Relaxed crystal structures

RaPoO3 (Pm-3m), relaxed in r2SCAN+rVV10:
{"group": "Pm-3m", "cell": {"a": 4.43}, "sites": [["Ra", "1a", 0, 0, 0], ["Po", "1b", 0.5, 0.5, 0.5], ["O", "3c", 0, 0.5, 0.5]]}

BaTeO3 (Pm-3m), relaxed in r2SCAN+rVV10:
{"group": "Pm-3m", "cell": {"a": 4.29}, "sites": [["Ba", "1a", 0, 0, 0], ["Te", "1b", 0.5, 0.5, 0.5], ["O", "3c", 0, 0.5, 0.5]]}

RaPoO3 (I4/mcm), relaxed in r2SCAN+rVV10:
{"group": "I4/mcm", "cell": {"a": 6.237, "c": 8.905}, "sites": [["Ra", "4b", 0, 0.5, 0.25], ["Po", "4c", 0, 0, 0], ["O", "4a", 0, 0, 0.25], ["O", "8h", 0.2171, 0.7171, 0]]}

RaPoO3 (R3m), relaxed in r2SCAN+rVV10:
{"group": "R3m", "cell": {"a": 6.302, "c": 7.663}, "sites": [["Ra", "3a", 0, 0, 0.492], ["Po", "3a", 0, 0, -0.0039], ["O", "9b", -0.1596, 0.1596, 0.1542]]}
